Relaxed structures from a DFT study of these cases:
- tetrakis(ethylmethylamido)hafnium adsorbed on a full inhibitor layer of butylphosphonic acid (bound by BuPO3H2 → PC4H10O3* + ½ H2; 5.4 per nm²) on bare W(110)
- the reaction [C4H10O3P]H* + Hf(NEtMe)4 → [C4H10O3P]Hf(NEtMe)3* + HNEtMe (Hf(NEtMe)4 = tetrakis(ethylmethylamido)hafnium) at a full inhibitor layer of butylphosphonic acid (bound by BuPO3H2 → PC4H10O3* + ½ H2; 5.4 per nm²) on bare W(110)
- the reaction Hf(NEtMe)4 → C12H31HfN4* + H* (by C-H scission; Hf(NEtMe)4 = tetrakis(ethylmethylamido)hafnium) at a full inhibitor layer of butylphosphonic acid (bound by BuPO3H2 → PC4H10O3* + ½ H2; 5.4 per nm²) on bare W(110)
- the reaction Hf(NEtMe)4 → Hf(NEtMe)3* + NEtMe* (Hf(NEtMe)4 = tetrakis(ethylmethylamido)hafnium) at a full inhibitor layer of butylphosphonic acid (bound by BuPO3H2 → PC4H10O3* + ½ H2; 5.4 per nm²) on bare W(110)
- tetrakis(ethylmethylamido)hafnium adsorbed on a full inhibitor layer of butylphosphonic acid (bound by BuPO3H2 → PC4H10O3* + ½ H2; 5.4 per nm²), less one molecule per cell, on bare W(110)
- the reaction [C4H10O3P]H* + Hf(NEtMe)4 → [C4H10O3P]Hf(NEtMe)3* + HNEtMe (Hf(NEtMe)4 = tetrakis(ethylmethylamido)hafnium) at a full inhibitor layer of butylphosphonic acid (bound by BuPO3H2 → PC4H10O3* + ½ H2; 5.4 per nm²), less one molecule per cell, on bare W(110)
- the reaction Hf(NEtMe)4 → C12H31HfN4* + H* (by C-H scission; Hf(NEtMe)4 = tetrakis(ethylmethylamido)hafnium) at a full inhibitor layer of butylphosphonic acid (bound by BuPO3H2 → PC4H10O3* + ½ H2; 5.4 per nm²), less one molecule per cell, on bare W(110)
- the reaction Hf(NEtMe)4 → Hf(NEtMe)3* + NEtMe* (Hf(NEtMe)4 = tetrakis(ethylmethylamido)hafnium) at a full inhibitor layer of butylphosphonic acid (bound by BuPO3H2 → PC4H10O3* + ½ H2; 5.4 per nm²), less one molecule per cell, on bare W(110)

They can include metastable forms and reference structures, such as a clean host or a free molecule. Learned potentials proposed many of the starting structures, and made any amorphous part.

A slab (C40H102HfN4O21P7W84), relaxed in r2SCAN+rVV10 with the first 42 atoms held:
259
Lattice="12.9382 0 0 -5.9863 11.47 0 0 0 35" pbc="T T F"
W 3.862 0.273 6
W 11.586 0.819 6
W 6.373 1.365 6
W 1.159 1.912 6
W 8.883 2.458 6
W 3.669 3.004 6
W -1.545 3.55 6
W 6.179 4.096 6
W 0.965 4.643 6
W 8.69 5.189 6
W 3.476 5.735 6
W -1.738 6.281 6
W 5.986 6.827 6
W 0.772 7.374 6
W 8.497 7.92 6
W 3.283 8.466 6
W -1.931 9.012 6
W 5.793 9.558 6
W 0.579 10.104 6
W -4.635 10.651 6
W 3.09 11.197 6
W 0 0 8.235
W 7.724 0.546 8.235
W 2.51 1.092 8.235
W 10.235 1.639 8.235
W 5.021 2.185 8.235
W -0.193 2.731 8.235
W 7.531 3.277 8.235
W 2.317 3.823 8.235
W 10.042 4.37 8.235
W 4.828 4.916 8.235
W -0.386 5.462 8.235
W 7.338 6.008 8.235
W 2.124 6.554 8.235
W -3.09 7.101 8.235
W 4.635 7.647 8.235
W -0.579 8.193 8.235
W 7.145 8.739 8.235
W 1.931 9.285 8.235
W -3.283 9.832 8.235
W 4.441 10.378 8.235
W -0.772 10.924 8.235
W -1.54 3.548 10.436
W 3.862 0.284 10.468
W 11.587 0.826 10.47
W 6.374 1.367 10.474
W 1.154 1.91 10.474
W 8.895 2.463 10.459
W 3.666 3.015 10.483
W 6.184 4.099 10.483
W 0.971 4.641 10.48
W 8.691 5.189 10.477
W 3.482 5.738 10.482
W -1.729 6.283 10.456
W 5.982 6.82 10.485
W 0.786 7.393 10.466
W 8.489 7.907 10.46
W 3.286 8.459 10.477
W -1.936 9.016 10.453
W 5.787 9.552 10.489
W 0.571 10.099 10.457
W -4.646 10.651 10.463
W 3.078 11.185 10.458
W 7.735 0.548 12.614
W 10.238 1.635 12.571
W 10.061 4.365 12.642
W -0.401 5.453 12.556
W -3.312 9.811 12.59
W -0.783 10.929 12.639
W 0.006 0.029 12.679
W 2.536 1.068 12.659
W 5.045 2.197 12.681
W -0.216 2.731 12.703
W 7.566 3.263 12.661
W 2.329 3.835 12.654
W 4.842 4.916 12.735
W 7.379 5.999 12.693
W 2.062 6.569 12.679
W -3.051 7.114 12.65
W 4.606 7.618 12.689
W -0.587 8.188 12.673
W 7.127 8.722 12.685
W 1.938 9.329 12.679
W 4.444 10.377 12.659
O 5.181 2.235 14.807
O 4.986 5.049 14.839
O 7.627 5.991 14.838
O -2.998 7.089 14.847
O -0.476 8.179 14.802
O 7.029 8.844 14.84
O 1.849 9.293 14.787
O -0.973 10.94 14.823
O 6.894 11.416 14.8
O 2.755 0.859 14.877
O -0.184 2.692 14.852
O 7.58 3.174 14.896
O 9.755 4.549 14.942
O 1.63 6.775 14.934
O 4.521 7.533 14.884
O -3.258 9.839 14.909
O 4.758 10.097 14.987
H 2.718 2.603 15.069
O 2.272 3.493 15.064
H 9.054 3.839 15.051
H -2.903 8.936 15.101
H 4.414 9.162 15.101
H 6.506 0.077 15.27
P 9.052 5.967 15.34
P 0.967 8.161 15.297
P 6.351 10.111 15.323
P -2.397 11.139 15.32
O 7.213 0.764 15.389
P 6.547 2.216 15.462
H 0.862 5.652 15.456
P 0.799 3.427 15.7
P 4.691 6.252 15.714
O 0.418 4.893 16.002
H 2.615 6.259 15.972
O 3.388 6.015 16.567
H 6.589 7.245 16.687
H 6.497 5.547 17.044
C 5.909 6.462 17.029
H 11.654 0.751 17.076
H 1.235 1.585 17.082
H -1.946 4.789 17.098
C 9.122 5.873 17.136
C 0.956 8.305 17.101
C 6.398 10.194 17.117
C -2.32 11.125 17.119
C 6.212 2.582 17.191
H 5.92 3.638 17.201
H 2.294 9.981 17.152
C 0.976 2.629 17.29
H -1.925 8.999 17.26
H 4.665 0.019 17.384
H 5.294 2.033 17.427
H 8.431 5.07 17.421
H 3.084 8.434 17.366
H 0.06 8.877 17.363
H 7.447 10.368 17.386
H 2.947 0.38 17.51
H 0.833 7.303 17.526
H 6.114 9.225 17.537
H 4.46 11.038 17.51
H -1.785 6.447 17.608
H 8.717 6.797 17.559
C 2.199 9.011 17.649
H -3.578 9.438 17.614
H -0.023 2.618 17.741
H 2.969 3.347 17.721
C -2.428 5.565 17.698
C 5.509 11.309 17.663
C -2.54 9.757 17.76
H 8.2 2.823 18.027
H 7.516 1.225 18.246
C 1.984 3.328 18.202
C 7.267 2.293 18.252
H 1.697 4.379 18.311
C 5.338 6.748 18.415
H 4.704 7.642 18.391
H 4.672 5.93 18.709
C 11.743 0.124 19.137
H 10.899 2.116 19.077
C -2.514 5.1 19.149
H -0.576 4.136 19.213
H 9.843 4.171 19.178
H 7.037 7.798 19.238
C 2.178 9.203 19.165
C -2.214 9.798 19.244
H -0.153 0.439 19.281
H 1.381 9.911 19.432
H -1.183 10.15 19.374
H 9.757 0.861 19.535
H 2.513 1.679 19.489
H 7.075 6.065 19.5
C 6.405 6.934 19.487
H -1.683 7.726 19.492
H 3.119 9.683 19.463
C 2.095 2.69 19.582
C 6.741 2.704 19.627
H 6.484 3.77 19.599
H 2.704 7.147 19.62
C 10.791 1.191 19.652
H 9.856 5.824 19.743
H -3.396 8.061 19.743
H -2.85 10.549 19.727
H 5.637 10.669 19.717
H 5.795 2.176 19.804
C -1.151 4.868 19.783
H -0.562 5.789 19.807
H 0.99 7.503 19.817
C -2.386 8.448 19.912
H 1.093 2.565 20.012
C 1.995 7.91 19.951
H 3.946 3.697 20.09
C 2.955 3.527 20.519
H 10.952 1.433 20.704
H 8.63 2.986 20.665
H 2.497 4.507 20.687
C 7.692 2.439 20.784
H -1.239 4.501 20.809
H 7.939 1.377 20.859
C 5.779 7.127 20.861
H 5.133 8.009 20.875
H -4.699 10.198 20.9
H 2.139 8.067 21.022
H -2.219 8.501 20.99
H 5.161 6.265 21.128
H -0.109 9.486 21.348
H 3.089 3.046 21.491
H 6.533 7.25 21.639
H 5.833 0.473 21.676
H 7.247 2.744 21.734
H -1.799 11.298 21.71
H 2.066 0.858 21.795
H -4.522 8.762 21.905
C -4.861 9.806 21.917
H 12.55 0.598 22.129
H -0.458 7.253 22.132
H 6.993 9.783 22.091
C -0.841 11.306 22.233
H 9.062 6.298 22.33
C -0.277 9.901 22.356
C 1.683 0.532 22.778
H 0.203 2.108 22.819
H 7.68 5.316 22.845
H 0.724 9.948 22.822
C 0.244 1.02 22.912
N -4.135 10.569 22.914
C -0.547 7.672 23.147
N -1.122 9.005 23.123
H 4.992 0.294 23.216
C 8.552 5.872 23.2
H 2.308 1.023 23.532
H 0.465 7.678 23.581
H 9.234 5.16 23.669
H -1.164 6.989 23.733
H 7.464 7.67 23.669
H -0.181 0.74 23.878
Hf -2.86 9.493 24.093
C 8.145 6.977 24.174
N -3.666 7.724 24.707
H 7.567 6.54 25.003
H -0.156 10.521 25.196
H -2.599 6.067 25.528
H -4.897 11.125 25.556
N -2.2 10.611 25.68
C -3.013 7.045 25.813
H 5.334 0.555 25.998
C -0.815 10.936 25.96
H -2.18 7.646 26.193
H -4.662 9.669 26.533
C -4.526 10.754 26.515
H 9.232 6.877 26.651
C -3.068 11.129 26.722
H 3.01 0.757 26.773
H -0.495 10.533 26.934
H -5.149 11.184 27.3
H -2.735 10.756 27.706

A slab (C40H102HfN4O21P7W84), relaxed in r2SCAN+rVV10 with the first 42 atoms held:
259
Lattice="12.9382 0 0 -5.9863 11.47 0 0 0 35" pbc="T T F"
W 3.862 0.273 6
W 11.586 0.819 6
W 6.373 1.365 6
W 1.159 1.912 6
W 8.883 2.458 6
W 3.669 3.004 6
W -1.545 3.55 6
W 6.179 4.096 6
W 0.965 4.643 6
W 8.69 5.189 6
W 3.476 5.735 6
W -1.738 6.281 6
W 5.986 6.827 6
W 0.772 7.374 6
W 8.497 7.92 6
W 3.283 8.466 6
W -1.931 9.012 6
W 5.793 9.558 6
W 0.579 10.104 6
W -4.635 10.651 6
W 3.09 11.197 6
W 0 0 8.235
W 7.724 0.546 8.235
W 2.51 1.092 8.235
W 10.235 1.639 8.235
W 5.021 2.185 8.235
W -0.193 2.731 8.235
W 7.531 3.277 8.235
W 2.317 3.823 8.235
W 10.042 4.37 8.235
W 4.828 4.916 8.235
W -0.386 5.462 8.235
W 7.338 6.008 8.235
W 2.124 6.554 8.235
W -3.09 7.101 8.235
W 4.635 7.647 8.235
W -0.579 8.193 8.235
W 7.145 8.739 8.235
W 1.931 9.285 8.235
W -3.283 9.832 8.235
W 4.441 10.378 8.235
W -0.772 10.924 8.235
W -1.541 3.548 10.439
W 3.863 0.282 10.468
W 11.586 0.826 10.472
W 6.372 1.366 10.477
W 1.151 1.91 10.474
W 8.894 2.458 10.462
W 3.664 3.013 10.481
W 6.184 4.099 10.476
W 0.97 4.641 10.479
W 8.694 5.19 10.473
W 3.482 5.737 10.479
W -1.726 6.285 10.455
W 5.981 6.82 10.484
W 0.785 7.395 10.466
W 8.489 7.908 10.458
W 3.286 8.459 10.478
W -1.935 9.017 10.455
W 5.788 9.552 10.487
W 0.572 10.104 10.467
W -4.647 10.653 10.465
W 3.079 11.182 10.456
W 7.726 0.551 12.64
W 10.239 1.638 12.572
W 7.569 3.276 12.646
W 10.064 4.37 12.642
W -0.399 5.453 12.554
W -3.051 7.119 12.641
W -3.311 9.815 12.594
W -0.795 10.922 12.647
W 0.003 0.028 12.685
W 2.534 1.067 12.655
W 5.047 2.196 12.676
W -0.216 2.731 12.71
W 2.328 3.829 12.651
W 4.845 4.91 12.73
W 7.377 6 12.686
W 2.068 6.563 12.675
W 4.609 7.613 12.691
W -0.582 8.188 12.683
W 7.125 8.725 12.68
W 1.936 9.323 12.683
W 4.442 10.375 12.654
O 2.741 0.876 14.842
O 5.219 2.198 14.829
O 4.987 5.018 14.826
O 7.617 6.005 14.828
O -3.004 7.117 14.812
O -0.451 8.148 14.83
O 7.019 8.838 14.834
O 1.857 9.269 14.796
O 6.883 11.407 14.817
O -0.178 2.699 14.877
O 7.609 3.174 14.871
O 1.657 6.737 14.89
O 4.539 7.506 14.899
O -3.261 9.847 14.927
O -0.98 10.955 14.885
H 2.715 2.581 15.046
O 9.752 4.584 14.977
O 4.737 10.094 14.969
O 7.346 0.713 15.076
O 2.28 3.478 15.062
H 9.049 3.873 15.063
H -2.873 8.952 15.096
H 4.382 9.168 15.094
H 0.696 11.452 15.138
P 9.043 6.007 15.328
P 1 8.112 15.301
P 6.33 10.097 15.318
P -2.415 11.164 15.326
P 6.627 2.135 15.373
H 0.867 5.606 15.471
P 0.822 3.406 15.728
P 4.699 6.213 15.713
H 2.626 6.201 15.952
O 0.462 4.875 16.064
O 3.391 5.973 16.561
H 6.622 7.128 16.697
C 5.913 6.373 17.036
H 11.679 0.735 17.102
H 1.13 1.525 17.091
H 6.457 5.427 17.051
C 9.125 6.039 17.12
C 1.082 8.168 17.111
H 2.279 9.957 17.106
C 6.331 10.139 17.112
C -2.53 11.246 17.114
C 6.486 2.247 17.158
H -1.981 4.902 17.179
C 1.028 2.592 17.311
H 5.888 3.149 17.341
H 3.197 8.482 17.256
H -3.602 11.169 17.328
H 3.755 0.785 17.413
H -1.747 6.615 17.4
H -1.862 9.213 17.407
H 7.378 10.219 17.427
H 5.873 1.398 17.476
H 3.127 3.005 17.509
H 8.472 3.025 17.476
H 8.44 5.276 17.5
H 8.738 7.004 17.461
H 1.121 7.14 17.483
H 0.149 8.598 17.473
H 5.964 9.179 17.486
H 4.436 11.067 17.528
C 2.286 8.981 17.6
C -2.412 5.783 17.663
C 5.497 11.291 17.674
H 0.083 2.719 17.849
H 8.305 1.325 17.856
C 7.799 2.294 17.936
C -1.758 10.192 17.892
H -0.69 10.436 17.863
C 2.221 3.126 18.112
H 2.113 4.207 18.254
C 5.357 6.697 18.42
H 4.708 7.577 18.37
H 4.709 5.88 18.755
C 11.772 0.056 19.149
H 7.07 7.789 19.145
C 2.348 9.18 19.115
H 10.902 2.043 19.229
H -0.646 4.387 19.246
C -2.442 5.575 19.17
H -0.117 0.358 19.261
H 2.38 1.355 19.338
H -3.279 9.762 19.332
C -2.232 10.09 19.336
C 7.579 2.651 19.406
H 9.815 4.745 19.399
H 3.314 9.643 19.358
H 1.587 9.91 19.413
C 2.409 2.443 19.469
H 7.084 3.63 19.462
H -0.37 6.092 19.545
H 7.103 6.083 19.539
C 6.437 6.952 19.467
H 2.825 7.111 19.586
C -1.065 5.27 19.732
H -2.872 6.458 19.656
H -1.354 8.15 19.728
H 5.689 10.576 19.69
H 9.819 0.755 19.754
C 10.857 1.095 19.777
H 5.749 1.517 19.753
H 3.415 2.678 19.837
H -2.229 11.088 19.79
H 8.549 2.771 19.896
H 1.143 7.544 19.876
C 2.169 7.91 19.938
H 7.231 0.633 20.122
C 6.756 1.618 20.166
H 0.373 2.579 20.234
C -1.385 9.146 20.174
H -0.357 9.509 20.24
C 1.39 2.856 20.522
H 1.406 3.937 20.677
H 11.12 1.295 20.819
H -1.085 5.083 20.808
C 5.83 7.259 20.83
H 5.162 8.124 20.769
H 2.389 8.088 20.994
H 6.65 1.889 21.218
H 5.234 6.416 21.191
H -1.764 9.049 21.195
H 7.326 9.707 21.171
H -4.992 11.37 21.251
H 1.598 2.378 21.481
H -3.903 10.006 21.479
H 6.59 7.477 21.582
H -3.976 7.657 21.732
C -4.917 10.369 21.703
H 4.508 0.575 21.765
H 8.34 5.29 21.776
H -2.532 6.668 21.866
H 5.226 10.291 22.015
C -3.428 6.996 22.415
H 2.909 0.81 22.468
H -0.018 10.381 22.637
C 3.962 0.654 22.721
C 8.641 5.774 22.709
H 4.325 2.783 22.877
H 12.544 0.615 23.129
C 5.311 10.331 23.103
N -5.127 10.408 23.138
H 9.175 5.035 23.308
H 7.738 6.064 23.251
C 4.467 1.881 23.477
H 5.306 9.306 23.479
H 4.426 10.846 23.483
N -1.91 10.874 23.452
C 6.581 11.06 23.537
N -3.027 7.758 23.583
C -0.537 10.432 23.607
H 5.531 1.804 23.711
H -1.219 6.691 23.884
H -0.504 9.43 24.045
Hf -3.465 9.705 24.062
H 0.051 11.089 24.261
H 3.921 2.003 24.415
C -2.112 7.024 24.438
H 6.589 11.16 24.627
H -2.568 6.133 24.89
H -1.771 7.654 25.266
H 6.913 8.891 25.52
H 8.075 7.556 25.581
N -3.537 9.928 26.094
C 7.543 8.295 26.187
H -1.984 11.335 26.22
H 6.883 7.756 26.868
C -2.658 10.78 26.873
C -4.427 9.175 26.96
H 2.759 0.038 27.471
H -4.998 9.872 27.597
H -2.047 10.194 27.578
H -3.84 8.549 27.653

A slab (C28H70O21P7W84), relaxed in r2SCAN+rVV10 with the first 42 atoms held:
210
Lattice="12.9382 0 0 -5.9863 11.47 0 0 0 30" pbc="T T F"
W 3.862 0.273 6
W 11.586 0.819 6
W 6.373 1.365 6
W 1.159 1.912 6
W 8.883 2.458 6
W 3.669 3.004 6
W -1.545 3.55 6
W 6.179 4.096 6
W 0.965 4.643 6
W 8.69 5.189 6
W 3.476 5.735 6
W -1.738 6.281 6
W 5.986 6.827 6
W 0.772 7.374 6
W 8.497 7.92 6
W 3.283 8.466 6
W -1.931 9.012 6
W 5.793 9.558 6
W 0.579 10.104 6
W -4.635 10.651 6
W 3.09 11.197 6
W 0 0 8.235
W 7.724 0.546 8.235
W 2.51 1.092 8.235
W 10.235 1.639 8.235
W 5.021 2.185 8.235
W -0.193 2.731 8.235
W 7.531 3.277 8.235
W 2.317 3.823 8.235
W 10.042 4.37 8.235
W 4.828 4.916 8.235
W -0.386 5.462 8.235
W 7.338 6.008 8.235
W 2.124 6.554 8.235
W -3.09 7.101 8.235
W 4.635 7.647 8.235
W -0.579 8.193 8.235
W 7.145 8.739 8.235
W 1.931 9.285 8.235
W -3.283 9.832 8.235
W 4.441 10.378 8.235
W -0.772 10.924 8.235
W -1.54 3.548 10.438
W 3.863 0.282 10.468
W 11.587 0.825 10.473
W 6.372 1.367 10.477
W 1.151 1.91 10.474
W 8.893 2.458 10.461
W 3.664 3.013 10.481
W 6.183 4.1 10.476
W 0.97 4.64 10.478
W 8.693 5.19 10.473
W 3.482 5.737 10.479
W -1.727 6.285 10.454
W 5.981 6.821 10.483
W 0.785 7.395 10.465
W 8.489 7.908 10.458
W 3.286 8.459 10.477
W -1.935 9.017 10.455
W 5.788 9.552 10.488
W 0.572 10.105 10.467
W -4.647 10.652 10.466
W 3.08 11.182 10.456
W 7.727 0.552 12.641
W 10.24 1.637 12.572
W 7.569 3.276 12.646
W 10.065 4.369 12.641
W -0.398 5.452 12.553
W -3.05 7.118 12.641
W -3.31 9.815 12.596
W -0.795 10.923 12.648
W 0.004 0.027 12.686
W 2.535 1.067 12.656
W 5.047 2.197 12.677
W -0.216 2.73 12.708
W 2.326 3.83 12.652
W 4.844 4.911 12.729
W 7.377 5.998 12.687
W 2.067 6.565 12.673
W 4.609 7.615 12.691
W -0.583 8.188 12.681
W 7.125 8.724 12.681
W 1.935 9.325 12.681
W 4.443 10.375 12.655
O 2.745 0.879 14.843
O 5.224 2.199 14.83
O 4.975 5.02 14.826
O 7.624 5.996 14.826
O -3 7.11 14.814
O -0.458 8.147 14.825
O 7.022 8.834 14.833
O 1.849 9.277 14.796
O 6.89 11.402 14.819
O -0.182 2.692 14.876
O 7.614 3.171 14.871
O 1.657 6.746 14.89
O 4.536 7.509 14.898
O -3.258 9.85 14.938
O -0.978 10.957 14.891
H 2.709 2.593 15.042
O 2.272 3.49 15.047
O 9.761 4.577 14.972
O 4.744 10.093 14.983
O 7.353 0.71 15.066
H 9.06 3.865 15.061
H -2.86 8.959 15.1
H 4.392 9.165 15.101
H 0.707 11.447 15.137
P 9.05 5.998 15.328
P 0.992 8.119 15.297
P 6.338 10.094 15.324
P -2.413 11.169 15.334
P 6.632 2.131 15.371
H 0.868 5.624 15.45
P 0.813 3.421 15.716
P 4.692 6.217 15.713
O 0.441 4.891 16.029
H 2.621 6.218 15.961
O 3.386 5.986 16.567
H 6.629 7.115 16.678
H 6.447 5.418 17.042
C 5.914 6.37 17.028
H 11.747 0.73 17.139
H 1.158 1.565 17.107
C 9.121 6.021 17.12
C 1.061 8.176 17.106
H 2.265 9.96 17.114
C 6.365 10.126 17.119
C -2.536 11.269 17.123
C 6.495 2.228 17.157
H -1.987 4.883 17.213
C 1.04 2.634 17.308
H 3.177 8.481 17.274
H -3.612 11.222 17.323
H 3.767 0.807 17.407
H 5.895 3.127 17.35
H -1.754 6.597 17.423
H 7.419 10.186 17.415
H 5.884 1.375 17.467
H 8.476 3.013 17.489
H 3.128 3.115 17.462
H 8.433 5.255 17.488
H 8.727 6.984 17.459
H 1.089 7.148 17.48
H 0.126 8.612 17.458
H -1.935 9.224 17.469
H 5.992 9.167 17.49
C 2.263 8.983 17.607
H 4.491 11.076 17.566
C -2.423 5.768 17.684
C 5.558 11.284 17.705
H 8.319 1.304 17.837
C 7.807 2.268 17.935
H 0.097 2.755 17.853
C -1.802 10.211 17.932
H -0.727 10.419 17.906
C 2.232 3.205 18.085
H 2.092 4.281 18.234
C 5.384 6.708 18.418
H 4.751 7.6 18.378
H 4.731 5.904 18.772
H 7.153 7.75 19.065
C 2.306 9.177 19.121
C 11.842 0.037 19.182
H 10.987 2.031 19.247
C -2.469 5.569 19.194
H -0.045 0.333 19.296
H 2.497 1.437 19.285
H -0.68 4.373 19.316
C 2.474 2.522 19.43
C 7.585 2.598 19.411
H 9.789 4.738 19.42
C 6.503 6.944 19.428
H 3.255 9.666 19.376
H -3.351 9.896 19.381
H 1.519 9.882 19.415
C -2.285 10.154 19.378
H 7.081 3.57 19.484
H 7.139 6.053 19.489
H -0.396 6.086 19.552
H 2.834 7.117 19.573
H 5.765 1.443 19.741
H -2.908 6.452 19.674
H -1.485 8.174 19.747
H 5.748 10.56 19.725
H 9.89 0.756 19.769
C 10.931 1.088 19.8
H 3.471 2.804 19.785
C -1.095 5.275 19.768
H -2.212 11.151 19.825
H 8.555 2.717 19.902
H 1.141 7.503 19.861
C 2.156 7.895 19.931
H 7.256 0.565 20.088
C 6.772 1.544 20.153
H 0.442 2.567 20.211
C -1.504 9.157 20.223
H -0.469 9.48 20.351
C 1.45 2.865 20.503
H 1.433 3.94 20.695
H 11.186 1.293 20.841
H -1.118 5.127 20.85
C 5.975 7.299 20.81
H 5.351 8.196 20.768
H 2.368 8.067 20.989
H 6.667 1.796 21.21
H 5.359 6.492 21.215
H -1.943 9.039 21.215
H 1.68 2.358 21.443
H 6.788 7.488 21.516

A slab (C28H70O21P7W84), relaxed in r2SCAN+rVV10 with the first 42 atoms held:
210
Lattice="12.9382 0 0 -5.9863 11.47 0 0 0 30" pbc="T T F"
W 3.862 0.273 6
W 11.586 0.819 6
W 6.373 1.365 6
W 1.159 1.912 6
W 8.883 2.458 6
W 3.669 3.004 6
W -1.545 3.55 6
W 6.179 4.096 6
W 0.965 4.643 6
W 8.69 5.189 6
W 3.476 5.735 6
W -1.738 6.281 6
W 5.986 6.827 6
W 0.772 7.374 6
W 8.497 7.92 6
W 3.283 8.466 6
W -1.931 9.012 6
W 5.793 9.558 6
W 0.579 10.104 6
W -4.635 10.651 6
W 3.09 11.197 6
W 0 0 8.235
W 7.724 0.546 8.235
W 2.51 1.092 8.235
W 10.235 1.639 8.235
W 5.021 2.185 8.235
W -0.193 2.731 8.235
W 7.531 3.277 8.235
W 2.317 3.823 8.235
W 10.042 4.37 8.235
W 4.828 4.916 8.235
W -0.386 5.462 8.235
W 7.338 6.008 8.235
W 2.124 6.554 8.235
W -3.09 7.101 8.235
W 4.635 7.647 8.235
W -0.579 8.193 8.235
W 7.145 8.739 8.235
W 1.931 9.285 8.235
W -3.283 9.832 8.235
W 4.441 10.378 8.235
W -0.772 10.924 8.235
W -1.539 3.548 10.435
W 3.862 0.283 10.473
W 11.588 0.825 10.467
W 6.368 1.368 10.475
W 1.155 1.908 10.475
W 8.891 2.459 10.459
W 3.663 3.015 10.486
W 6.181 4.1 10.48
W 0.972 4.64 10.481
W 8.691 5.19 10.472
W 3.482 5.738 10.484
W -1.728 6.283 10.456
W 5.981 6.821 10.485
W 0.785 7.391 10.463
W 8.489 7.907 10.46
W 3.286 8.461 10.475
W -1.935 9.017 10.452
W 5.788 9.552 10.489
W 0.574 10.106 10.466
W -4.646 10.652 10.465
W 3.085 11.181 10.451
W 7.73 0.555 12.63
W 10.24 1.636 12.564
W 7.565 3.276 12.647
W 10.062 4.366 12.636
W -0.395 5.447 12.562
W -3.054 7.112 12.645
W -3.312 9.811 12.593
W 0.004 0.025 12.682
W 2.539 1.07 12.669
W 5.049 2.193 12.688
W -0.217 2.724 12.697
W 2.326 3.833 12.657
W 4.839 4.912 12.74
W 7.376 5.997 12.691
W 2.069 6.58 12.671
W 4.609 7.625 12.693
W -0.587 8.185 12.666
W 7.125 8.722 12.686
W 1.934 9.333 12.673
W 4.442 10.377 12.654
W -0.795 10.922 12.652
O 5.268 2.136 14.84
O 4.966 5.044 14.845
O 7.625 5.974 14.839
O -3.004 7.086 14.842
O -0.487 8.154 14.778
O 7.03 8.844 14.836
O 1.8 9.357 14.833
O 6.898 11.413 14.798
O 7.476 0.675 14.948
O 2.757 0.856 14.887
O -0.214 2.656 14.855
O 7.62 3.135 14.89
O 9.764 4.545 14.929
O 1.669 6.826 14.923
O 4.537 7.536 14.884
O -3.277 9.83 14.894
O -0.982 10.927 14.861
H 9.071 3.827 15.04
O 4.768 10.1 15.044
H 2.624 2.606 15.108
O 2.219 3.516 15.098
H -2.929 8.925 15.092
H 4.433 9.16 15.132
H 1.026 11.298 15.128
H 0.863 5.739 15.316
P 9.053 5.958 15.334
P 0.948 8.18 15.293
P 6.366 10.111 15.338
P -2.409 11.124 15.335
P 6.681 2.038 15.355
P 0.713 3.508 15.657
O 0.281 4.986 15.747
P 4.695 6.255 15.715
H 2.622 6.304 15.982
O 3.39 6.048 16.577
H 6.602 7.223 16.695
H -1.852 4.923 16.933
H 6.504 5.517 17.01
C 5.921 6.437 17.025
H 11.713 0.706 17.133
C 9.146 5.848 17.127
C 0.815 8.269 17.088
C 6.527 10.177 17.126
C -2.436 11.081 17.143
C 6.62 1.962 17.152
H -0.078 8.878 17.25
H 1.3 1.94 17.305
C 0.812 2.92 17.344
H 5.474 3.782 17.27
H -5.339 10.332 17.289
H 6.527 0.908 17.434
H 8.481 5.023 17.399
H -1.93 8.988 17.399
H 2.268 9.833 17.364
H 4.504 0.025 17.484
H 2.772 0.305 17.476
H 4.529 2.347 17.497
H 7.599 2.289 17.52
H 0.583 7.267 17.468
H -3.635 9.312 17.492
C -2.372 5.579 17.634
H -1.808 6.516 17.63
H 8.725 6.753 17.572
H 6.28 9.201 17.551
H -0.216 2.743 17.677
C 5.491 2.804 17.753
H 2.847 8.238 17.816
C -2.657 9.71 17.783
C 5.733 11.302 17.793
H 2.521 4.129 17.892
C 1.974 8.897 17.852
H 4.69 10.989 17.901
H 10.414 2.902 18.282
C 1.528 3.889 18.283
H 0.98 4.838 18.288
C 5.377 6.691 18.429
H 4.82 7.634 18.46
H 4.653 5.914 18.691
H 8.907 3.576 18.901
H 0.355 0.657 19.001
C -2.336 4.941 19.023
C 9.988 3.544 19.06
C 12.299 0.221 19.153
C 5.608 2.968 19.265
H -1.29 4.881 19.347
H 7.164 7.558 19.253
C 1.576 9.165 19.3
C -2.562 9.791 19.301
H 0.694 9.818 19.307
H 7.089 5.815 19.394
H 6.566 3.447 19.503
C 6.485 6.727 19.475
H 11.683 1.016 19.587
H 4.83 3.659 19.603
H -1.61 10.258 19.575
H 2.312 2.498 19.727
C 1.643 3.368 19.71
H -1.852 7.781 19.661
H -3.607 7.934 19.713
H -3.347 10.462 19.672
H 3.019 10.738 19.682
H 6.271 0.951 19.764
H 4.522 1.182 19.834
H -2.847 5.581 19.75
H 1.258 8.224 19.766
H 7.125 9.775 19.788
C 5.485 1.66 20.037
H 10.152 3.06 20.025
C -2.67 8.433 19.976
H 0.665 3.008 20.052
C 2.687 9.793 20.123
C 6.429 10.539 20.142
H 3.551 9.125 20.164
H 3.094 4.867 20.309
H 5.462 10.059 20.3
C 2.153 4.44 20.664
H 1.435 5.261 20.74
C 5.95 6.858 20.894
H 5.336 7.755 21.002
H 5.555 1.824 21.114
H -2.632 8.519 21.063
H 2.372 9.994 21.149
H 6.791 10.886 21.112
H 5.326 5.999 21.153
H 6.758 6.919 21.626
H 2.319 4.047 21.669
